Relaxed structures: amorphous Ge23As17Se60

A learned potential made each cell by melting and quenching, and DFT then relaxed it at 0 K.

A cell of the glass, with its volume free (As16Ge22Se58), relaxed in r2SCAN+rVV10:
96
Lattice="14.2981 0 0 0 14.2981 0 0 0 14.2981" pbc="T T T"
Se 1.249 10.481 0.081
Ge 3.285 0.18 0.285
Ge 6.378 4.986 0.302
Ge 2.692 8.59 0.374
Se 11.146 5.333 0.637
As 1.378 6.514 0.55
Se 0.98 13.87 0.562
As 3.383 3.886 0.763
Se 4.461 12.394 0.802
Ge 9.383 7.032 0.851
Se 7.859 3.448 1.335
As 8.677 13.647 1.269
As 0.455 1.76 1.502
Se 4.207 1.777 1.742
Se 8.535 11.275 1.829
Se 4.81 5.639 1.948
As 2.462 11.365 1.941
Se 14.102 7.447 2.1
Se 3.842 9.384 2.287
Se 11.895 13.337 2.414
Se 11.538 2.599 2.99
Se 8.663 7.912 3.031
Se 7.121 14.291 3.009
As 5.744 12.373 3.077
As 13.207 0.917 3.29
Se 1.101 3.9 3.484
As 6.377 7.962 3.488
Se 11.933 9.662 3.536
Ge 0.666 6.07 3.875
Ge 12.359 11.887 4.219
Se 3.996 13.482 4.379
Se 0.387 12.103 4.664
As 4.019 5.271 4.832
Se 2.458 7.183 4.925
Se 9.247 4.759 4.964
Se 12.552 6.347 5.029
Ge 10.771 2.938 5.209
Se 5.756 2.523 5.358
Se 5.987 6.58 5.44
Ge 12.314 8.67 5.647
Se 1.654 1.007 6.133
Se 9.271 1.353 6.151
Ge 7.86 3.265 6.166
Se 7.133 12.228 6.268
Se 11.192 12.19 6.272
Ge 4.763 12.418 6.358
Ge 0.117 13.546 6.518
Se 10.189 8.874 6.648
Se 3.777 10.287 6.557
Se 12.697 3.129 6.665
Se 14.278 9.399 6.744
Se 12.159 14.29 6.716
Se 3.391 4.628 7.133
Ge 12.49 5.376 7.299
As 7.188 10.101 7.458
As 5.063 2.936 7.655
Ge 2.369 0.212 8.272
Se 7.128 4.064 8.265
Ge 3.198 7.055 8.298
Se 4.633 13.806 8.308
Se 10.497 5.597 8.557
Se 0.115 5.801 8.618
Se 0.884 12.693 8.601
As 5.027 10.09 8.674
Ge 10.52 7.951 8.837
Ge 14.143 8.178 8.793
Se 5.405 7.788 9.095
As 8.677 10.797 9.351
Se 1.935 2.191 9.487
Se 1.662 9.185 9.961
Se 12.311 8.819 10.104
Se 8.739 8.558 10.245
Se 9.099 0.439 10.288
Se 2.821 5.57 10.302
Se 12.542 2.134 10.566
As 6.942 11.617 10.98
Ge 2.192 7.444 11.533
Ge 10.375 2.009 11.558
Ge 1.551 1.513 11.723
Se 9.116 4.026 11.798
Ge 8.415 13.27 12.004
Se 3.582 0.357 12.233
As 13.538 0.752 12.328
Se 4.047 8.276 12.741
Se 1.309 3.604 12.774
Se 7.058 10.119 12.81
Se 10.377 12.216 12.834
Se 0.21 7.219 12.858
Se 4.816 4.045 13.102
Se 7.595 6.682 13.532
As 13.534 2.749 13.819
Se 7.111 14.177 13.766
Se 10.645 1.538 13.903
Ge 9.157 10.523 13.947
Se 10.684 8.742 14.036
Ge 9.649 3.727 14.101

A cell of the glass, with its volume free (As18Ge24Se62), relaxed in r2SCAN+rVV10:
104
Lattice="14.7194 0 0 0 14.7194 0 0 0 14.7194" pbc="T T T"
Se 3.748 7.533 0.2
Ge 3.915 3.641 0.387
Ge 14.382 11.255 0.686
Se 4.237 1.361 0.873
Ge 12.614 7.85 0.929
Se 12.242 10.244 0.852
Se 0.122 7.044 1.001
Se 10.892 2.781 1.132
Se 11.095 13.452 1.264
Se 14.496 13.576 1.266
Se 7.355 3.659 1.788
Ge 8.894 13.94 1.96
Se 7.557 11.971 2.111
Se 8.516 6.856 2.184
Se 1.352 10.467 2.18
Se 3.944 4.912 2.407
Ge 9.236 2.695 2.831
Ge 0.506 8.365 2.913
Ge 12.789 13.777 2.901
Ge 3.448 1.302 3.112
As 11.814 7.087 3.126
Se 3.11 13.696 3.101
As 9.86 8.591 3.278
Se 1.481 2.611 3.462
Ge 5.75 3.864 3.53
Se 12.83 1.321 3.694
Se 8.821 0.606 3.876
Se 2.288 7.457 4.18
Ge 8.528 5.868 4.348
Se 13.324 8.521 4.342
Se 3.923 10.541 4.45
As 7.257 11.336 4.419
Se 10.039 4.019 4.623
Se 5.121 1.909 4.697
Se 13.033 12.456 4.805
As 0.203 1.127 4.874
Se 13.938 4.824 5.014
Ge 4.165 12.83 5.018
Se 9.563 11.612 5.136
Se 6.413 5.328 5.272
Se 9.365 7.751 5.536
Se 6.438 13.289 5.536
Ge 1.031 6.167 5.766
Ge 11.592 14.074 6.046
As 2.372 10.642 6.336
As 14.524 3.02 6.517
Se 2.71 4.733 6.763
Ge 6.264 8.876 6.81
Se 2.712 13.001 6.872
Se 12.269 2.688 7.333
As 3.666 7.518 7.422
Se 0.216 7.716 7.408
Ge 9.34 11.308 7.507
Se 3.925 9.916 8.025
Se 12.92 13.376 7.968
Se 11.348 10.209 8.167
Se 9.257 13.546 8.431
Se 5.734 7.109 8.542
Se 7.58 10.143 8.461
Se 4.109 1.163 8.59
Se 6.211 0.067 8.692
As 1.514 4.903 8.913
Se 9.12 3.617 8.966
As 12.331 5.689 9.113
Se 9.007 7.078 9.051
As 1.866 7.36 9.113
Se 0.036 0.812 9.616
Ge 12.878 2.278 9.625
As 11.272 13.339 9.742
Ge 10.509 8.727 9.817
As 10.165 5.345 10.287
Se 3.329 4.308 10.398
Se 12.572 7.713 10.442
Se 2.304 12.896 10.474
Ge 3.18 0.407 10.635
Se 5.713 11.947 10.632
Ge 11.074 0.949 10.669
As 8.775 1.94 10.673
Se 13.381 4.301 10.827
As 6.631 14.156 11.022
As 1.316 1.787 11.43
Se 3.438 9.372 11.636
Se 9.649 9.962 11.729
As 7.385 8.916 11.819
Se 4.962 0.646 12.186
Se 0.885 7.077 12.321
Ge 2.615 5.462 12.404
Ge 4.831 11.04 12.639
Se 9.007 3.242 12.675
Ge 1.72 12.909 12.754
Se 11.726 0.489 12.931
Se 8.138 6.905 12.869
As 4.741 6.522 12.975
Se 14.698 11.293 13.02
Se 0.923 0.363 13.34
As 2.147 8.778 13.611
Se 5.63 4.405 13.66
Se 11.593 6.768 13.845
Se 6.669 10.09 13.829
Ge 9.924 1.554 14.058
Se 1.805 4.004 14.111
Ge 9.738 8.308 14.072
Se 3.579 12.327 14.19
Se 8.045 0.219 14.687

A cell of the glass, with its volume free (As16Ge22Se58), relaxed in r2SCAN+rVV10:
96
Lattice="14.1832 0 0 0 14.1832 0 0 0 14.1832" pbc="T T T"
As 0.421 9.154 0.015
Se 9.945 1.835 0.191
Se 13.613 3.442 0.185
Ge 8.698 6.4 0.208
Se 9.065 12.413 0.373
Ge 13.929 1.122 0.663
Se 10.953 5.768 0.688
As 2.195 0.556 0.908
Se 1.653 12.406 1.106
Ge 6.801 12.611 1.103
Se 2.451 4.039 1.248
Se 5.863 10.43 1.346
Se 12.121 11.122 1.289
Ge 7.831 9.119 1.513
Se 3.669 7.564 1.668
Se 13.863 7.674 1.774
Se 5.924 2.862 2.082
Se 7.312 6.882 2.112
As 10.262 12.07 2.444
Ge 13.835 12.394 2.439
Se 12.93 0.394 2.728
Ge 3.715 2.926 2.895
Ge 1.68 7.088 2.924
As 9.218 3.85 3.102
Se 9.519 9.759 3.177
Se 2.561 0.9 3.274
As 1.308 4.674 3.36
Se 6.381 13.174 3.357
Se 9.093 1.458 3.471
Ge 6.784 1.31 3.636
As 11.676 3.639 3.589
Se 11.986 5.954 4.22
Se 13.922 11.066 4.382
Se 3.349 4.42 4.677
Se 2.55 8.452 4.685
Se 3.618 12.109 4.817
Se 6.165 9.067 4.879
Se 8.391 4.779 5.118
As 8.155 10.115 5.393
Se 5.749 1.973 5.637
Se 11.514 2.42 5.642
Ge 1.518 11.863 5.815
Se 8.571 13.436 6.171
Ge 4.593 10.428 6.354
Se 0.231 4.118 6.513
Ge 12.677 5.73 6.468
Se 9.474 8.366 6.503
Ge 9.772 3.677 6.693
Ge 1.456 8.165 6.756
Se 1.125 13.991 6.776
Se 13.296 7.955 7.002
Se 11.775 11.876 7.011
Ge 7.185 0.841 7.153
Se 1.542 10.356 7.721
Ge 10.437 14.113 7.693
As 6.368 11.711 7.944
Se 10.935 5.283 8.025
Se 2.816 6.704 8.101
Ge 13.304 13.756 8.085
Se 8.535 2.482 8.368
Ge 1.349 4.891 8.441
Se 5.404 8.657 8.627
Se 5.621 13.928 8.555
As 8.842 9.106 8.738
Se 2.709 3.048 9.086
Ge 11.427 11.452 9.326
Se 8.521 6.974 9.827
As 5.092 10.76 9.798
Se 13.563 1.733 9.888
Se 11.008 9.223 9.904
Se 9.782 12.977 9.907
Se 13.894 5.388 10.12
Se 13.775 12.026 10.06
Se 5.224 5.29 10.477
Ge 6.261 7.428 10.471
As 1.034 7.216 11.011
As 1.376 2.681 11.067
Ge 14.048 14.079 11.323
Se 7.726 1.313 11.364
Se 6.898 10.607 11.435
Se 10.846 3.774 11.482
Se 2.151 0.43 11.681
As 10.078 1.455 11.942
Se 13.416 8.28 12.313
Se 3.608 9.379 12.274
As 5.937 8.729 12.577
Se 2 5.89 12.776
Se 4.655 2.778 12.854
Se 7.823 4.821 12.856
As 5.387 5.122 12.858
Se 12.749 13.919 13.266
As 6.717 1.664 13.521
Se 9.077 8.695 13.71
Se 5.479 13.727 13.669
Ge 11.3 3.677 13.775
Ge 2.549 7.94 13.832

A cell of the glass, with its volume free (As18Ge24Se62), relaxed in r2SCAN+rVV10:
104
Lattice="14.5191 0 0 0 14.5191 0 0 0 14.5191" pbc="T T T"
Se 7.112 5.39 0.075
Se 9.601 14.225 0.112
Ge 13.65 2.599 0.177
Se 3.672 5.998 0.436
Se 13.8 11.624 0.536
As 4.636 9.194 0.56
Se 6.689 12.244 0.659
Ge 6.631 3.187 0.874
Se 14.184 6.38 0.952
Ge 1.599 5.041 1.148
Se 3.086 10.99 1.097
Se 10.142 5.337 1.372
Se 8.258 8.443 1.65
As 0.509 13.275 1.744
Se 4.565 2.988 2.014
As 11.99 11.92 2.005
Se 12.613 2.437 2.291
Ge 4.929 11.911 2.268
Se 8.151 2.212 2.459
As 12.073 4.766 2.774
As 8.023 10.407 2.993
Ge 8.969 4.324 3.122
Se 13.167 13.594 3.144
Ge 14.427 7.183 3.262
Se 4.427 13.99 3.252
Se 1.777 8.545 3.366
As 2.002 4.303 3.498
Se 7.122 5.65 3.818
Se 5.763 10.336 3.838
Ge 14.48 10.275 3.87
Ge 5.216 4.231 3.985
Se 12.654 8.44 4.004
Se 9.42 12.993 4.024
Se 1.631 0.813 4.11
Se 3.638 5.973 4.2
Se 0.041 5.092 4.505
Se 10.685 4.08 4.697
As 2.66 13.224 4.781
Se 8.923 9.279 4.96
Se 10.18 0.307 5.313
As 0.088 1.694 5.758
Se 5.094 2.698 5.832
Ge 9.433 11.403 5.857
Se 0.542 10.862 6.336
Se 11.713 11.407 6.494
Se 1.519 6.979 6.839
Ge 11.688 13.752 6.837
Se 3.678 13.869 6.901
As 3.294 3.841 7.023
Se 4.197 9.979 6.973
Se 14.039 14.258 7.053
As 7.316 6.009 7.206
Ge 1.972 9.267 7.195
Se 12.376 4.916 7.38
Se 8.555 3.966 7.517
Se 1.547 2.273 7.631
Se 7.894 11.638 7.622
Se 7.052 0.67 7.926
Se 9.049 7.416 8.109
Ge 3.516 11.902 8.215
Se 12.7 8.355 8.282
Ge 10.258 5.397 8.394
Ge 0.258 7.374 8.822
Ge 8.499 13.6 8.872
Se 10.784 14.346 8.953
As 4.499 3.114 9.202
As 5.878 5.307 9.242
Ge 12.974 4.519 9.655
Se 1.688 9.099 9.657
Se 13.7 12.172 9.697
Ge 1.551 11.842 9.904
Se 5.132 12.031 9.906
Se 13.411 2.224 9.995
Se 4.432 7.045 9.998
Ge 12.721 10.029 9.971
Se 10.397 10.526 10.028
Ge 6.385 1.489 10.12
Se 0.422 5.607 10.357
Se 1.969 14.34 10.476
Se 10.938 5.262 10.658
Ge 4.53 14.268 10.705
Se 7.312 4.788 11.026
Se 3.298 3.362 11.082
Se 7.886 13.361 11.184
Se 9.923 1.673 11.616
Ge 12.231 2.16 12.038
Se 12.972 9.028 12.133
Ge 10.648 9.503 12.141
As 5.361 7.42 12.204
Se 2.066 11.204 12.156
Ge 10.187 13.509 12.313
Se 9.026 7.819 12.521
As 5.532 4.973 12.749
As 2.05 13.543 12.825
Se 4.348 14.107 13.122
Se 12.445 4.141 13.324
Se 13.296 0.58 13.46
Se 6.849 1.797 13.509
As 3.241 7.876 13.477
As 5.999 10.613 13.501
Se 10.011 11.009 13.883
As 9.282 1.953 13.996
Ge 8.136 9.465 14.035
Se 1.457 2.97 14.498

A cell of the glass, with its volume free (As16Ge22Se58), relaxed in r2SCAN+rVV10:
96
Lattice="14.1775 0 0 0 14.1775 0 0 0 14.1775" pbc="T T T"
Ge 11.522 11.579 0.096
As 3.037 4.876 0.187
Se 8.255 3.828 0.391
Ge 3.446 0.572 0.496
Se 1.819 6.909 0.481
Se 5.222 5.624 0.676
Se 13.608 10.604 0.707
As 0.032 5.433 1.163
Se 2.386 12.628 1.395
Se 12.391 6.955 1.555
Se 10.389 12.955 1.655
Se 5.323 1.048 2.042
Se 1.158 1.738 2.018
Se 5.267 11.387 2.562
As 7.676 4.374 2.659
Se 6.935 8.203 2.682
Se 11.977 2.255 3.047
Se 9.785 5.456 3.157
Ge 1.528 13.815 3.201
Se 0.284 5.28 3.597
Ge 5.043 13.517 3.633
Ge 6.993 10.357 3.814
Ge 1.415 3.219 3.865
Se 8.234 2.408 4.013
Se 3.778 3.447 3.971
As 10.219 8.798 4.044
Se 3.251 7.271 4.149
Se 9.22 11.05 4.083
Se 13.637 13.065 4.099
Ge 10.332 3.451 4.299
Se 12.47 9.642 4.36
Ge 5.668 7.734 4.604
Ge 12.953 1.047 4.837
Se 3.093 13.814 4.979
Se 6.87 13.776 5.136
Ge 3.853 5.245 5.466
Se 6.163 5.72 5.702
As 2.204 8.917 5.76
Se 0.582 2.225 5.868
Se 6.071 9.619 5.927
Se 10.963 4.443 6.345
As 0.368 7.32 6.368
Se 9.976 8.181 6.381
Se 11.376 0.743 6.584
Ge 11.825 9.676 6.664
As 5.745 12.888 7.051
Se 11.337 11.792 7.438
Se 2.806 4.658 7.482
Se 6.624 2.83 7.591
As 12.054 2.767 7.696
Se 3.426 8.41 7.745
Se 7.839 12.079 7.942
Se 13.592 8.789 8.015
As 1.82 6.699 8.324
Ge 5.564 0.808 8.419
Se 3.26 1.358 8.446
As 1.363 12.124 8.397
Se 8.392 5.532 8.589
Ge 13.083 12.732 9.005
Se 12.716 5.412 9.386
Se 10.598 2.215 9.628
As 7.555 3.579 9.647
Se 6.622 8.823 9.565
Se 4.716 11.476 9.86
As 2.236 13.874 9.934
Se 10.301 8.562 10.048
Ge 6.958 12.394 10.111
Se 0.147 0.93 10.198
Ge 8.295 7.275 10.212
As 1.154 10.417 10.237
Se 6.728 0.546 10.471
Se 1.631 4.262 10.674
Se 13.022 10.897 10.698
Ge 11.792 3.816 10.931
Ge 11.699 6.902 10.966
Se 3.548 7.172 11.031
Se 5.437 3.603 11.49
Ge 5.677 8.075 11.625
Se 8.229 11.361 11.776
Ge 3.512 4.968 11.912
As 1.072 2.312 11.957
Se 13.601 7.682 12.139
Se 10.421 5.307 12.208
Ge 4.181 11.348 12.178
Se 1.845 11.513 12.333
Se 7.456 6.683 12.35
Se 11.728 13.244 12.604
Se 13.093 3.035 12.766
Se 5.173 13.288 13.164
Se 5.206 9.582 13.398
Se 8.188 0.566 13.507
As 7.442 12.487 13.802
Se 10.362 9.5 13.868
Ge 5.89 3.337 14.062
Ge 12.563 8.63 14.071
As 10.529 0.518 14.164

A cell of the glass, with its volume free (As18Ge24Se62), relaxed in r2SCAN+rVV10:
104
Lattice="14.7099 0 0 0 14.7099 0 0 0 14.7099" pbc="T T T"
Ge 14.319 3.472 0.034
Se 8.723 1.891 0.136
Ge 12.376 6.573 0.235
Se 12.274 14.669 0.227
As 1.283 12.551 0.297
Ge 6.838 0.559 0.74
Ge 3.228 8.808 0.889
Se 3.117 13.953 0.981
Se 3.732 6.517 1.25
Se 0.521 1.657 1.285
Se 11.15 11.745 1.489
Se 6.974 13.039 1.529
Se 13.234 4.847 1.639
Se 12.832 8.489 1.568
Ge 8.354 5.893 2.097
As 9.512 10.05 2.08
Se 7.063 8.258 2.183
Se 5.61 1.554 2.49
Se 3.446 10.254 2.726
Ge 5.292 6.799 3.028
Se 9.632 0.387 3.187
Ge 11.042 8.448 3.193
As 3.198 13.275 3.299
Ge 5.624 13.989 3.266
Se 6.405 4.839 3.423
Ge 10.305 12.827 3.408
Se 0.06 11.125 3.452
Se 0.852 7.541 3.566
Se 10.041 6.438 3.909
Se 8.69 11.202 4.048
Se 2.781 4.068 4.207
Se 2.364 0.603 4.273
As 1.741 9.627 4.381
Ge 2.396 6.299 4.906
Se 12.002 13.178 4.986
Se 4.384 7.622 5.083
Ge 13.109 11.096 5.143
Ge 8.479 0.568 5.241
Se 11.935 9.064 5.364
Se 8.015 2.887 5.488
Se 6.612 13.804 5.459
As 1.255 3.536 6.031
Se 3.156 12.229 6.453
Ge 2.804 14.559 6.501
Se 11.358 3.973 7.022
Se 7.609 5.746 6.951
Se 1.448 5.775 7.012
Se 9.867 0.286 7.159
Se 13.925 11.838 7.341
Se 4.436 1.368 7.362
Ge 9.422 2.606 7.38
Se 8.873 9.168 7.42
Se 1.831 9.249 7.842
Se 1.041 0.521 7.929
As 2.439 2.525 8.061
As 9.416 6.923 8.092
Se 5.222 7.863 8.387
Ge 1.752 11.66 8.439
As 6.121 11.733 8.588
Se 10.572 12.191 8.81
As 12.436 10.632 8.922
Ge 12.321 4.455 9.139
Ge 7.16 4.875 9.111
Se 13.306 6.633 9.115
As 7.717 9.948 9.302
Se 8.264 2.751 9.435
Ge 3.496 9.057 9.443
Se 4.861 4.57 9.574
Se 14.14 3.031 9.762
Se 4.358 11.212 10.171
Se 7.409 13.058 10.182
As 8.372 6.625 10.381
As 6.47 8.186 10.428
As 9.209 11.483 10.656
As 13.776 11.84 10.721
Se 11.576 0.389 10.919
Se 10.768 4.77 10.902
Se 14.595 9.627 11.003
Se 10.802 8.737 11.096
Ge 12.101 6.772 11.174
As 5.365 2.945 11.311
Se 3.2 1.913 11.412
Ge 13.295 1.858 11.633
Se 3.012 8.071 11.571
Se 0.425 0.47 12.198
Ge 1.654 9.778 12.553
As 8.292 0.941 12.672
Se 12.411 11.642 12.697
Se 2.253 12.102 12.828
Se 13.695 6.793 12.95
Ge 11.43 13.784 12.909
Se 6.012 0.343 13.22
Se 9.104 13.387 13.157
Se 4.896 4.256 13.293
Se 7.997 9.647 13.313
Se 12.421 3.163 13.376
Se 1.384 4.454 13.508
Ge 10.407 8.981 13.641
As 3.063 2.73 13.719
Se 10.125 6.532 14.201
Se 4.893 9.898 14.297
As 6.504 8.149 14.39
Ge 14.616 14.632 14.466
Se 1.052 8.861 14.663
